Relaxed surfaces of MgTa2O6 (P42/mnm)

Miller indices refer to the conventional cell with roughly a = 4.7 Å, c = 9.2 Å. A slab's termination, or an adsorbate's site, needn't be the most stable one. Unless it was free, the lattice is the bulk crystal's, which may come from another functional.

A (110) slab with H added as an adsorbate (HMg6O36Ta12, net moment 1 μB), relaxed in HSE06+D4 with the first 34 atoms held:
55
Lattice="6.681 0 0 0 9.1908 0 0 0 24.2843" pbc="T T F"
O 0 0 6.248
O 0 2.968 6.257
O 0 6.222 6.257
Ta 0 1.564 7.381
O 2.076 1.633 7.39
O 4.605 1.633 7.39
Mg 0 4.595 7.368
O 2.117 4.595 7.395
O 4.564 4.595 7.395
Ta 0 7.627 7.381
O 2.076 7.558 7.39
O 4.605 7.558 7.39
Mg 3.341 0 7.566
Ta 3.341 3.043 7.709
Ta 3.341 6.148 7.709
O 0 0 8.819
O 0 2.931 8.937
O 0 6.259 8.937
O 3.341 0 9.615
O 3.341 3.035 9.56
O 3.341 6.156 9.56
Mg 0 0 10.892
Ta 3.341 1.488 10.892
O 1.415 1.634 10.892
O 5.266 1.634 10.892
Ta 0 3.069 10.892
O 1.284 4.595 10.892
Mg 3.341 4.595 10.892
O 5.397 4.595 10.892
Ta 0 6.122 10.892
O 1.415 7.556 10.892
O 5.266 7.556 10.892
Ta 3.341 7.703 10.892
O 3.341 0 12.17
O 3.341 3.099 12.272
O 3.343 6.093 12.268
O 6.679 2.946 12.918
O 0.001 6.239 12.932
O 6.675 9.15 12.964
Mg 3.34 0.027 14.125
Ta 3.337 3.071 14.084
Ta 3.336 6.158 14.076
Ta 6.68 7.761 14.231
Mg 6.678 4.63 14.334
O 2.057 1.663 14.42
O 4.618 1.663 14.421
O 2.117 4.622 14.432
O 4.556 4.621 14.445
O 2.042 7.572 14.386
O 4.635 7.568 14.399
Ta 6.678 1.684 14.46
O 6.678 0.017 15.496
O 6.678 3.041 15.6
O 0.012 6.221 15.585
H 6.533 6.217 16.524
